Relaxed structures from a DFT study of a recoiling C atom in C (Fd-3m); bonded to 4 C, 184-atom cell at 0 K, 37° from pointing at a bonded neighbour, on a line that passes 0.1 Å from the C atom 2.5 Å ahead

They can include metastable forms, forms that only their symmetry keeps from distorting, and reference structures, such as a clean host or a free molecule. Many lattices were held, and may come from another functional. Learned potentials proposed many of the starting structures, and made any amorphous part.

A supercell after a recoil (184 C atoms), relaxed in r2SCAN:
184
Lattice="8.894 -3.5576 -5.3364 1.7788 1.7788 10.6728 0 -10.6728 -3.5576" pbc="T T T"
C 8.094 -13.237 -7.987
C 8.987 -12.356 -7.107
C 8.091 -11.488 -6.204
C 8.119 -7.925 -6.221
C 7.193 -12.399 -5.285
C 5.422 -10.583 -5.343
C 8.988 -10.591 -5.331
C 7.219 -8.81 -5.33
C 9 -7.026 -5.339
C 2.714 -11.416 -4.475
C 4.545 -9.669 -4.471
C 6.285 -11.508 -4.43
C 8.097 -9.715 -4.441
C 6.337 -7.904 -4.445
C 8.123 -6.128 -4.436
C 3.627 -10.542 -3.586
C 1.877 -8.779 -3.576
C 5.443 -8.798 -3.572
C 8.99 -8.82 -3.559
C 3.665 -7.014 -3.579
C 9.021 -5.235 -3.566
C 9.044 -12.344 -3.539
C 0.106 -10.559 -3.542
C 7.196 -10.62 -3.543
C 7.23 -7.007 -3.549
C 5.436 -5.217 -3.547
C 7.203 -3.468 -3.531
C 8.112 -11.505 -2.654
C 4.48 -11.436 -2.697
C 2.76 -9.665 -2.694
C 6.324 -9.701 -2.676
C 0.982 -7.909 -2.681
C 4.557 -7.903 -2.69
C 8.113 -7.917 -2.67
C 2.75 -6.139 -2.698
C 4.468 -4.342 -2.7
C 8.161 -4.344 -2.683
C 6.341 -6.094 -2.643
C 6.28 -2.59 -2.63
C 3.524 -1.612 -1.856
C 1.878 -10.551 -1.79
C 5.439 -10.598 -1.807
C 8.988 -10.583 -1.764
C 3.664 -8.805 -1.813
C 7.217 -8.803 -1.787
C 1.867 -7.03 -1.803
C 5.449 -7.007 -1.799
C 9.027 -7.046 -1.78
C 3.602 -5.252 -1.819
C 7.351 -5.253 -1.765
C 1.838 -3.452 -1.824
C 9.046 -3.455 -1.783
C 5.183 -3.377 -1.809
C 4.292 -2.472 -1.007
C 6.341 -11.496 -0.904
C 9.909 -11.447 -0.883
C 1.004 -9.671 -0.894
C 4.555 -9.688 -0.912
C 8.101 -9.689 -0.89
C 2.76 -7.911 -0.912
C 6.329 -7.898 -0.903
C 9.899 -7.925 -0.89
C 0.977 -6.155 -0.898
C 4.478 -6.166 -0.932
C 8.187 -6.172 -0.887
C 2.668 -4.374 -0.936
C 0.991 -2.567 -0.889
C 6.919 -4.334 -0.756
C 8.204 -2.563 -0.846
C 5.641 -3.999 -0.565
C 3.682 -7.091 -0.132
C 1.783 -5.218 -0.107
C 5.214 -1.689 -0.083
C 9.06 -12.334 0.038
C 3.666 -10.566 -0.019
C 7.219 -10.58 -0.007
C 1.891 -8.785 -0.008
C 5.443 -8.791 -0.023
C 8.992 -8.796 -0.002
C 7.221 -7.001 -0.018
C 5.176 -5.271 0.048
C 9.127 -5.3 0.006
C 3.473 -3.474 -0.031
C 1.856 -1.659 -0.007
C 7.607 -3.552 0.179
C 5.533 -2.931 0.58
C 4.169 -4.553 0.81
C 8.119 -11.457 0.896
C 2.785 -9.668 0.873
C 6.326 -9.68 0.875
C 9.882 -9.679 0.887
C 1.03 -7.875 0.893
C 4.526 -7.868 0.861
C 8.104 -7.903 0.886
C 9.956 -6.174 0.884
C 6.323 -6.079 0.866
C 0.999 -4.393 0.889
C 2.704 -2.562 0.883
C 0.992 -0.774 0.885
C 8.385 -4.447 0.967
C 6.687 -3.022 1.303
C 5.438 -10.564 1.759
C 8.992 -10.567 1.788
C 3.662 -8.767 1.755
C 7.212 -8.787 1.77
C 1.829 -7.051 1.827
C 5.436 -6.976 1.752
C 9.024 -7.042 1.773
C 7.347 -5.256 1.772
C 1.861 -3.465 1.78
C 9.139 -3.479 1.845
C 3.617 -1.649 1.765
C 3.683 -5.113 1.911
C 7.295 -1.758 1.864
C 6.577 -4.231 2.541
C 4.544 -9.664 2.641
C 2.785 -7.869 2.648
C 6.322 -7.882 2.646
C 4.56 -6.08 2.645
C 4.473 -2.47 2.644
C 8.096 -9.684 2.672
C 9.89 -7.929 2.662
C 8.155 -6.157 2.67
C 0.994 -6.139 2.665
C 9.963 -4.36 2.708
C 2.743 -4.332 2.69
C 0.996 -2.576 2.663
C 8.238 -2.558 2.749
C 2.752 -0.763 2.651
C 5.431 -8.768 3.529
C 3.675 -6.986 3.54
C 7.232 -7.013 3.546
C 5.481 -5.155 3.473
C 3.683 -3.422 3.519
C 1.899 -1.677 3.539
C 5.446 -1.695 3.513
C 7.199 -10.572 3.558
C 1.91 -8.776 3.562
C 8.99 -8.811 3.566
C 1.879 -5.241 3.563
C 9.034 -5.25 3.572
C 7.328 -3.448 3.581
C 2.777 -9.666 4.442
C 6.293 -9.664 4.42
C 4.549 -7.877 4.425
C 8.103 -7.915 4.449
C 2.784 -6.113 4.434
C 6.359 -6.084 4.405
C 4.585 -4.312 4.395
C 2.783 -2.557 4.425
C 6.353 -2.573 4.424
C 1.042 -0.8 4.436
C 4.553 -0.783 4.427
C 8.155 -4.351 4.47
C 9.918 -2.558 4.476
C 3.638 -8.755 5.324
C 1.888 -6.994 5.332
C 5.447 -6.987 5.3
C 3.687 -5.226 5.301
C 7.241 -5.227 5.333
C 1.919 -3.484 5.322
C 5.46 -3.449 5.31
C 3.666 -1.674 5.308
C 7.223 -1.674 5.33
C 1.911 0.104 5.321
C 9.022 -3.456 5.357
C 2.76 -7.88 6.219
C 4.56 -6.114 6.197
C 2.793 -4.359 6.199
C 6.34 -4.34 6.218
C 4.543 -2.567 6.189
C 8.108 -2.566 6.236
C 2.78 -0.786 6.201
C 6.318 -0.787 6.211
C 1.053 0.997 6.24
C 1.887 -5.245 7.102
C 3.661 -3.468 7.085
C 1.915 -1.696 7.107
C 5.397 -1.673 7.071
C 3.639 0.117 7.076
C 4.487 -0.77 7.946
C 2.768 -2.584 7.98
C 1.87 -3.474 8.873
C 1.912 0.106 8.916
